Relaxed structures from a DFT study of these cases:
- an O vacancy near the interface of amorphous Al2O3 on bixbyite In2O3(001)
- an O vacancy with added H near the interface of amorphous Al2O3 on bixbyite In2O3(001)

They can include metastable forms and reference structures, such as a clean host or a free molecule. Learned potentials proposed many of the starting structures, and made any amorphous part.

A periodic cell (Al44HIn48O137, charge +1), relaxed in r2SCAN:
230
Lattice="10.1571 0 0 0 10.1571 0 0 0 26.5713" pbc="T T T"
O 1.568 1.08 -0.002
O 6.567 4.036 0.1
O 1.945 4.527 0.195
O 3.862 9.416 0.321
In 2.645 7.718 0.915
In 0.083 4.95 1.014
In 7.873 2.677 1.13
In 7.58 7.711 1.135
In 0.199 9.786 1.063
In 5.261 0.531 1.243
In 2.706 2.798 1.174
In 5.288 5.394 1.172
O 9.306 1.209 2.084
O 1.184 6.407 2.123
O 6.298 9.069 2.126
O 4.202 3.999 2.216
O 3.985 6.76 2.299
O 1.715 9.125 2.402
O 3.652 1.319 2.524
O 8.763 4.12 2.47
O 6.754 6.287 2.495
O 9.062 8.62 2.458
O 6.498 1.709 2.618
O 1.385 3.607 2.643
In 7.823 0.094 3.304
In 2.654 5.216 3.283
In 9.994 2.652 3.646
In 0.485 7.734 3.631
In 5.511 7.714 3.634
In 4.917 2.655 3.737
In 2.669 0.129 3.958
In 7.796 5.202 4.024
O 4.019 8.697 4.74
O 8.758 1.241 4.849
O 1.364 1.687 4.813
O 6.452 3.655 4.81
O 9.118 6.78 4.787
O 6.803 9.16 4.839
O 3.666 4.125 4.896
O 1.747 6.329 4.868
O 9.228 4.007 5.24
O 6.331 6.418 5.226
O 1.271 9.084 5.197
O 4.113 1.31 5.263
In 0.175 0.477 6.187
In 2.708 2.686 6.199
In 7.801 2.671 6.187
In 5.239 4.877 6.214
In 0.183 5.556 6.19
In 2.698 7.75 6.186
In 7.775 7.756 6.181
In 5.254 9.942 6.172
O 6.366 1.336 7.161
O 1.297 4.034 7.205
O 4.129 6.418 7.211
O 9.215 9.098 7.153
O 6.833 4.101 7.536
O 8.776 6.347 7.536
O 3.674 9.176 7.529
O 1.745 1.257 7.56
O 9.141 1.714 7.622
O 1.384 6.796 7.641
O 6.444 8.734 7.614
O 4.053 3.648 7.665
In 7.791 0.149 8.364
In 2.72 5.228 8.424
In 0.534 2.68 8.724
In 5.619 2.678 8.73
In 4.897 7.783 8.726
In 10.006 7.776 8.717
In 7.831 5.209 9.044
In 2.719 0.141 9.067
O 6.464 6.797 9.791
O 6.848 1.259 9.936
O 4.066 1.708 9.875
O 9.173 3.645 9.862
O 1.377 8.732 9.909
O 8.789 9.213 9.902
O 1.766 4.118 9.99
O 3.675 6.367 10.013
O 1.293 1.344 10.318
O 6.435 4.026 10.282
O 9.259 6.416 10.304
O 4.131 9.133 10.318
In 5.32 5.571 11.198
In 7.803 7.779 11.179
In 5.247 0.531 11.285
In 2.727 2.638 11.286
In 7.856 2.686 11.261
In 0.181 4.859 11.287
In 2.729 7.829 11.32
In 0.179 9.993 11.28
O 4.206 4.04 12.131
O 6.357 9.105 12.17
O 9.265 1.356 12.384
O 1.268 6.405 12.397
O 6.895 6.299 12.523
O 6.499 1.793 12.639
O 9.118 8.765 12.599
O 1.413 3.588 12.737
O 8.834 4.08 12.654
O 1.734 9.194 12.72
O 3.699 1.333 12.762
O 4.033 6.927 12.815
In 2.774 5.17 13.276
In 7.736 0.131 13.389
In 5.755 7.652 13.747
In 4.978 2.775 13.795
In 0.383 7.792 13.787
In 10.082 2.683 13.959
In 7.96 5.264 14.152
In 2.779 10.134 14.319
O 3.836 4.314 14.809
H 3.001 7.115 14.834
O 6.923 8.988 14.844
O 8.893 7.022 14.852
O 6.743 3.586 15.062
O 8.729 1.137 15.183
O 5.749 1.309 15.216
O 1.233 1.426 15.216
O 6.164 6.154 15.205
O 2.308 6.533 15.193
O 9.388 4.134 15.374
O 1.083 8.864 15.503
Al 7.272 2.005 15.77
Al 7.963 8.111 15.937
Al 0.042 0.189 16.142
Al 6.064 4.762 16.242
Al 4.593 0.559 16.271
O 1.63 4.036 16.423
Al 3.17 4.958 16.352
Al 0.02 4.786 16.807
Al 1.621 7.404 16.771
O 3.57 1.809 16.94
Al 1.845 2.257 16.889
O 9.083 9.11 16.923
O 4.664 4.245 17.171
O 0.132 6.515 17.178
O 7 7.638 17.325
O 7.498 4.9 17.364
O 7.288 2.089 17.533
O 5.538 9.979 17.521
O 0.582 1.139 17.595
O 2.941 6.286 17.576
O 1.35 8.602 18.074
Al 7.97 3.486 18.441
O 9.729 3.996 18.411
Al 7.45 6.332 18.388
Al 9.743 8.239 18.41
Al 4.029 3.117 18.467
Al 5.8 8.401 18.484
O 2.237 2.967 18.614
Al 6.463 0.862 18.718
O 4.105 8.197 18.946
O 5.932 6.527 19.222
Al 0.678 0.78 19.349
Al 3.674 6.382 19.318
O 4.961 1.832 19.409
O 8.75 7.009 19.423
Al 2.526 8.784 19.378
O 6.785 9.415 19.543
Al 0.974 3.666 19.596
O 6.854 3.94 19.684
O 4.128 4.548 19.651
O 9.661 9.59 19.663
O 2.375 0.325 19.794
O 7.622 1.464 20.013
O 2.106 7.263 20.138
O 0.172 2.222 20.271
Al 5.838 5.28 20.562
O 1.76 4.77 20.711
Al 8.134 9.904 20.69
Al 3.902 1.032 20.799
Al 6.429 2.582 20.902
O 4.309 6.338 21.166
Al 8.437 6.846 21.251
O 3.042 2.438 21.539
Al 3.57 4.227 21.476
Al 1.49 6.354 21.508
O 5.52 1.206 21.745
Al 9.269 2.306 21.733
O 7.191 5.73 21.659
O 3.679 9.475 21.747
O 5.386 3.936 21.756
O 7.787 8.426 21.797
O 9.93 6.192 21.971
O 9.075 0.564 22.075
O 7.73 3.013 22.066
Al 3.971 7.716 22.215
O 0.191 3.408 22.636
O 2.329 7.322 22.772
O 1.429 0.929 22.934
Al 1.887 2.808 22.953
Al 6.85 4.247 23.065
O 2.803 4.46 23.099
Al 2.879 10.129 23.187
Al 10.11 0.045 23.416
Al 9.897 4.996 23.394
Al 6.883 8.313 23.372
Al 5.679 1.182 23.492
O 5.168 7.765 23.517
O 0.069 8.533 23.93
O 6.85 10.027 24.01
O 4.051 0.9 24.107
O 6.117 2.738 24.146
O 8.362 4.689 24.12
O 6.056 5.405 24.139
O 7.908 7.366 24.418
O 0.854 5.838 24.498
Al 1.712 7.643 24.51
O 2.465 9.295 24.628
O 1.704 2.981 24.72
O 9.459 1.015 24.803
Al 4.817 6.376 24.914
Al 2.408 4.774 25.032
Al 7.441 5.773 25.258
Al 7.888 0.336 25.398
O 3.115 6.778 25.358
Al 9.406 7.756 25.385
Al 0.447 2.173 25.624
Al 5.316 3.231 25.631
O 4.2 4.609 25.587
Al 3.196 0.421 25.742
O 6.027 6.753 26.278
O 0.851 8.025 26.298
O 8.578 9.125 26.312
O 4.222 1.958 26.425
O 6.904 1.188 26.514
O 8.775 6.317 26.511
O 9.573 3.192 26.555

A periodic cell (Al44HIn48O137, charge +3), relaxed in HSE06:
230
Lattice="10.1571 0 0 0 10.1571 0 0 0 26.5713" pbc="T T T"
O 6.47 4.011 0.115
O 1.949 4.477 0.281
O 3.88 9.473 0.37
In 2.68 7.775 0.973
In 7.873 2.694 1.106
In 0.087 4.956 1.087
In 0.206 9.833 1.076
In 5.301 0.565 1.246
In 7.616 7.76 1.155
In 2.715 2.781 1.258
In 5.367 5.425 1.27
O 9.311 1.246 2.085
O 1.208 6.431 2.137
O 6.324 9.096 2.132
O 4.21 4.033 2.229
O 4.019 6.786 2.336
O 1.72 9.172 2.411
O 3.681 1.339 2.546
O 8.748 4.132 2.47
O 6.804 6.341 2.521
O 9.084 8.668 2.464
O 6.512 1.735 2.607
O 1.387 3.634 2.695
In 7.836 0.132 3.313
In 2.668 5.246 3.306
In 0.497 7.765 3.636
In 4.938 2.682 3.75
In 9.989 2.673 3.665
In 5.532 7.763 3.657
In 2.681 0.158 3.979
In 7.813 5.228 4.044
O 1.369 1.704 4.826
O 6.463 3.683 4.816
O 9.13 6.811 4.787
O 4.031 8.737 4.756
O 6.811 9.199 4.847
O 8.764 1.274 4.859
O 3.683 4.148 4.904
O 1.756 6.365 4.871
O 9.227 4.037 5.246
O 6.344 6.447 5.227
O 1.278 9.114 5.201
O 4.125 1.344 5.272
In 0.182 0.505 6.192
In 2.711 2.715 6.193
In 7.804 2.701 6.196
In 5.245 4.907 6.209
In 0.189 5.589 6.18
In 2.702 7.788 6.184
In 7.782 7.788 6.174
In 5.258 9.976 6.178
O 6.367 1.366 7.184
O 1.299 4.065 7.188
O 4.132 6.448 7.196
O 9.212 9.134 7.156
O 6.822 4.124 7.537
O 8.777 6.381 7.529
O 3.681 9.213 7.545
O 1.747 1.299 7.575
O 9.14 1.736 7.629
O 1.382 6.829 7.628
O 6.449 8.766 7.611
O 4.048 3.672 7.672
In 7.787 0.178 8.355
In 2.716 5.265 8.383
In 0.529 2.724 8.708
In 5.601 2.701 8.722
In 4.901 7.811 8.702
In 10.006 7.811 8.687
In 7.82 5.245 9.019
In 2.729 0.195 9.069
O 9.161 3.693 9.842
O 6.452 6.824 9.8
O 1.373 8.791 9.869
O 8.769 9.241 9.903
O 6.828 1.266 9.96
O 4.069 1.748 9.959
O 1.757 4.172 9.954
O 3.662 6.412 9.971
O 1.308 1.408 10.335
O 6.409 4.049 10.261
O 9.254 6.466 10.283
O 4.15 9.172 10.324
In 7.81 2.727 11.216
In 0.196 4.933 11.223
In 5.266 5.575 11.15
In 7.805 7.794 11.162
In 0.17 10.036 11.217
In 5.248 0.535 11.295
In 2.719 2.745 11.277
In 2.72 7.871 11.268
O 4.177 4.078 12.163
O 9.233 1.424 12.322
O 6.345 9.114 12.294
O 1.268 6.487 12.373
O 6.876 6.309 12.485
O 8.789 4.153 12.568
O 9.114 8.818 12.584
O 1.737 9.268 12.639
O 6.445 1.788 12.679
O 1.405 3.712 12.696
O 4.042 6.944 12.721
O 3.628 1.339 12.923
In 7.778 0.167 13.311
In 2.754 5.319 13.363
In 5.719 7.569 13.696
In 4.928 2.782 13.835
In 10.003 2.848 13.797
In 0.433 7.852 13.765
In 7.929 5.297 14.083
In 2.352 0.348 14.245
O 8.864 7.083 14.73
O 3.76 4.247 14.786
O 6.704 3.579 15.043
O 6.808 8.938 15.01
O 8.538 1.013 15.13
O 0.894 1.617 15.115
O 6.195 6.157 15.185
O 9.301 4.177 15.292
O 2.265 6.422 15.333
O 1.012 9.175 15.29
O 5.606 1.359 15.462
Al 7.218 2.01 15.749
H 6.287 9.421 15.691
Al 8.029 7.98 15.981
Al 10.022 0.234 16.074
Al 6.075 4.771 16.231
O 3.085 1.087 16.262
Al 3.051 4.954 16.267
O 1.549 3.949 16.381
Al 1.736 2.18 16.744
Al 10.124 4.744 16.721
Al 4.676 0.882 16.869
Al 1.661 7.112 16.86
O 9.097 9.055 16.907
O 4.623 4.215 17.066
O 0.011 6.478 17.138
O 7.485 4.824 17.386
O 7.086 7.501 17.355
O 5.685 9.737 17.419
O 0.519 1.103 17.542
O 7.476 1.975 17.496
O 2.78 6.007 17.755
O 1.415 8.444 18.02
O 9.752 3.926 18.325
O 2.399 2.826 18.422
Al 8.006 3.406 18.415
Al 7.611 6.252 18.441
Al 9.798 8.169 18.379
O 4.958 1.71 18.536
Al 4.126 3.289 18.472
Al 6.643 0.727 18.631
Al 5.845 8.208 18.567
O 4.113 7.996 18.949
Al 0.697 0.724 19.278
Al 1.076 3.614 19.39
O 6.183 6.533 19.372
Al 2.563 8.675 19.361
Al 3.303 6.162 19.493
O 8.903 6.943 19.462
O 6.843 9.341 19.534
O 9.706 9.546 19.599
O 2.414 0.249 19.743
O 6.882 3.835 19.68
O 4.282 4.502 19.688
O 7.638 1.399 20.016
O 0.273 2.207 20.183
O 1.883 4.894 20.272
O 2.096 7.323 20.351
Al 5.931 5.288 20.605
Al 8.212 9.802 20.68
Al 3.716 0.908 20.922
Al 6.548 2.577 20.948
O 4.277 6.241 21.204
Al 8.571 6.767 21.287
O 3.042 2.468 21.485
Al 3.7 4.201 21.451
O 5.419 1.256 21.555
Al 9.322 2.256 21.65
O 7.322 5.63 21.69
Al 1.655 6.148 21.71
O 5.464 3.921 21.788
O 7.87 8.353 21.791
O 3.661 9.462 21.811
O 9.173 0.517 22.003
O 10.046 6.095 22.029
O 7.785 2.914 22.125
Al 3.972 7.679 22.225
O 0.171 3.393 22.545
O 2.516 4.65 22.7
O 1.485 0.937 22.929
Al 1.837 2.849 22.869
O 2.396 7.336 22.909
Al 6.936 4.224 23.114
Al 2.876 10.071 23.28
Al 10.147 0.055 23.418
Al 5.674 1.187 23.402
Al 6.92 8.299 23.354
Al 9.95 4.951 23.451
O 5.209 7.744 23.479
O 6.878 10.055 23.91
O 0.108 8.556 23.96
O 4.078 0.897 24.074
O 6.113 2.72 24.108
O 6.117 5.407 24.145
O 8.412 4.673 24.175
O 7.937 7.391 24.431
O 1.676 3.118 24.625
O 0.882 5.838 24.569
Al 1.739 7.669 24.608
O 2.469 9.33 24.742
O 9.481 1.065 24.762
Al 4.82 6.325 24.923
Al 2.339 4.845 25.189
Al 7.898 0.375 25.349
O 4.116 4.566 25.296
Al 7.469 5.815 25.27
Al 9.421 7.801 25.414
O 3.135 6.789 25.486
Al 0.468 2.244 25.602
Al 5.27 3.241 25.578
Al 3.218 0.476 25.794
O 6.019 6.711 26.288
O 0.856 8.052 26.34
O 8.586 9.179 26.298
O 4.205 1.99 26.417
O 6.915 1.204 26.481
O 8.779 6.357 26.536
O 1.579 1.161 26.553
O 9.581 3.236 26.55

A periodic cell (Al44HIn48O137, charge +3), relaxed in HSE06:
230
Lattice="10.1571 0 0 0 10.1571 0 0 0 26.5713" pbc="T T T"
O 6.445 3.999 0.114
O 1.944 4.468 0.285
O 3.872 9.468 0.37
In 2.67 7.773 0.976
In 7.861 2.69 1.103
In 0.081 4.947 1.097
In 0.198 9.831 1.075
In 5.293 0.561 1.246
In 7.615 7.758 1.155
In 2.707 2.773 1.265
In 5.365 5.424 1.273
O 9.302 1.246 2.078
O 1.201 6.43 2.132
O 6.32 9.093 2.126
O 4.202 4.031 2.226
O 4.014 6.784 2.332
O 1.712 9.172 2.405
O 3.674 1.336 2.543
O 8.736 4.13 2.466
O 6.802 6.341 2.515
O 9.081 8.667 2.459
O 6.503 1.732 2.603
O 1.374 3.635 2.692
In 7.83 0.131 3.313
In 2.664 5.245 3.309
In 0.493 7.765 3.639
In 9.981 2.672 3.669
In 5.528 7.763 3.658
In 4.933 2.682 3.752
In 2.676 0.158 3.982
In 7.808 5.229 4.046
O 4.025 8.737 4.749
O 1.365 1.706 4.823
O 6.459 3.685 4.813
O 9.124 6.811 4.784
O 6.805 9.198 4.841
O 8.758 1.275 4.854
O 3.679 4.148 4.901
O 1.75 6.367 4.868
O 9.223 4.039 5.243
O 6.34 6.447 5.223
O 1.274 9.115 5.196
O 4.119 1.345 5.267
In 0.179 0.507 6.193
In 2.707 2.717 6.197
In 7.799 2.704 6.197
In 5.241 4.909 6.212
In 0.185 5.59 6.185
In 2.699 7.79 6.186
In 7.778 7.788 6.176
In 5.253 9.979 6.178
O 9.209 9.134 7.148
O 6.362 1.372 7.176
O 1.297 4.068 7.189
O 4.129 6.452 7.193
O 6.821 4.13 7.536
O 8.774 6.381 7.528
O 3.676 9.217 7.537
O 1.743 1.302 7.573
O 9.139 1.74 7.621
O 1.38 6.831 7.625
O 6.445 8.77 7.605
O 4.047 3.677 7.668
In 7.784 0.182 8.349
In 2.716 5.269 8.39
In 0.525 2.727 8.712
In 5.602 2.713 8.726
In 4.899 7.815 8.703
In 10.005 7.815 8.689
In 7.822 5.245 9.027
In 2.721 0.197 9.07
O 9.161 3.692 9.846
O 6.455 6.827 9.79
O 6.828 1.283 9.939
O 1.369 8.793 9.87
O 8.77 9.246 9.89
O 4.064 1.759 9.954
O 1.754 4.176 9.955
O 3.666 6.416 9.974
O 1.3 1.412 10.336
O 6.41 4.057 10.273
O 9.258 6.468 10.282
O 4.141 9.182 10.306
In 7.813 2.719 11.224
In 0.2 4.939 11.232
In 5.28 5.6 11.168
In 7.802 7.803 11.156
In 0.154 10.04 11.22
In 5.257 0.543 11.273
In 2.713 2.75 11.279
In 2.728 7.879 11.27
O 4.173 4.097 12.159
O 6.347 9.124 12.213
O 9.211 1.404 12.335
O 1.285 6.492 12.378
O 6.88 6.332 12.498
O 8.795 4.157 12.565
O 9.115 8.806 12.582
O 1.737 9.275 12.628
O 6.445 1.787 12.673
O 1.413 3.72 12.711
O 4.066 6.97 12.73
O 3.625 1.359 12.911
In 7.738 0.118 13.362
In 2.776 5.34 13.368
In 5.742 7.636 13.718
In 4.939 2.812 13.794
In 9.993 2.835 13.786
In 0.433 7.859 13.759
In 7.941 5.316 14.078
In 2.353 0.356 14.219
O 3.824 4.3 14.797
O 8.926 7.042 14.766
O 6.837 8.974 14.944
O 6.73 3.632 15.007
O 8.569 1.066 15.126
O 0.915 1.632 15.107
O 6.216 6.198 15.208
O 9.316 4.166 15.296
O 1.029 9.187 15.28
O 5.611 1.469 15.43
O 2.295 6.426 15.358
Al 7.248 2.068 15.707
Al 7.985 8.009 15.9
Al 10.025 0.24 16.055
O 3.087 1.087 16.248
Al 6.054 4.787 16.201
Al 3.083 4.971 16.276
H 6.234 9.511 16.325
O 1.583 3.966 16.406
Al 1.736 2.177 16.727
Al 10.146 4.758 16.703
Al 4.689 0.942 16.793
Al 1.696 7.132 16.869
O 9.095 9.051 16.866
O 4.635 4.194 17.092
O 0.061 6.476 17.171
O 5.82 9.786 17.209
O 7.094 7.546 17.346
O 7.465 4.848 17.372
O 0.52 1.101 17.531
O 7.491 2.016 17.468
O 2.857 6.053 17.774
O 1.419 8.454 18.029
O 9.736 3.922 18.296
Al 9.792 8.161 18.33
O 2.397 2.792 18.423
Al 7.992 3.449 18.39
Al 7.599 6.272 18.406
O 4.985 1.647 18.478
Al 4.128 3.231 18.466
Al 6.713 0.798 18.601
Al 5.881 8.199 18.579
O 4.196 8.356 18.851
Al 0.692 0.704 19.263
Al 1.038 3.581 19.348
O 6.153 6.531 19.34
Al 2.603 8.692 19.334
O 8.884 6.947 19.442
Al 3.161 5.971 19.536
O 6.86 9.397 19.451
O 9.691 9.534 19.572
O 6.839 3.824 19.659
O 4.214 4.399 19.733
O 2.381 0.251 19.779
O 7.668 1.422 20.013
O 0.264 2.191 20.168
O 1.756 4.925 20.196
O 2.193 7.32 20.346
Al 5.923 5.296 20.598
Al 8.218 9.802 20.654
Al 3.709 0.87 20.924
Al 6.56 2.574 20.948
O 4.288 6.207 21.166
Al 8.565 6.771 21.263
O 5.424 1.25 21.536
O 3.058 2.43 21.526
Al 3.76 4.123 21.519
Al 9.317 2.243 21.629
O 7.321 5.632 21.663
Al 1.637 6.141 21.711
O 5.499 3.913 21.805
O 7.838 8.356 21.751
O 3.662 9.45 21.823
O 9.169 0.504 21.99
O 10.034 6.106 22.023
O 7.793 2.911 22.123
Al 3.955 7.657 22.183
O 0.159 3.388 22.526
O 2.493 4.639 22.628
O 1.473 0.927 22.939
Al 1.813 2.828 22.862
O 2.39 7.318 22.899
Al 6.944 4.209 23.122
Al 6.903 8.292 23.331
Al 2.87 10.063 23.283
Al 10.134 0.049 23.414
Al 5.667 1.175 23.395
Al 9.944 4.943 23.44
O 5.196 7.721 23.443
O 6.867 10.044 23.899
O 0.104 8.55 23.951
O 4.072 0.892 24.071
O 6.111 2.708 24.104
O 6.117 5.401 24.133
O 8.41 4.672 24.172
O 7.93 7.394 24.409
O 0.885 5.825 24.55
O 1.657 3.126 24.611
Al 1.735 7.659 24.605
O 2.47 9.315 24.742
O 9.466 1.064 24.753
Al 4.811 6.31 24.906
O 4.1 4.547 25.242
Al 2.328 4.844 25.202
Al 7.884 0.37 25.343
Al 7.462 5.825 25.259
Al 9.411 7.803 25.405
O 3.127 6.771 25.483
Al 0.456 2.243 25.595
Al 5.255 3.229 25.571
Al 3.209 0.469 25.795
O 6.007 6.7 26.272
O 0.849 8.042 26.329
O 8.579 9.177 26.289
O 4.19 1.985 26.413
O 1.567 1.157 26.541
O 6.902 1.199 26.474
O 9.57 3.236 26.545
O 8.769 6.36 26.522
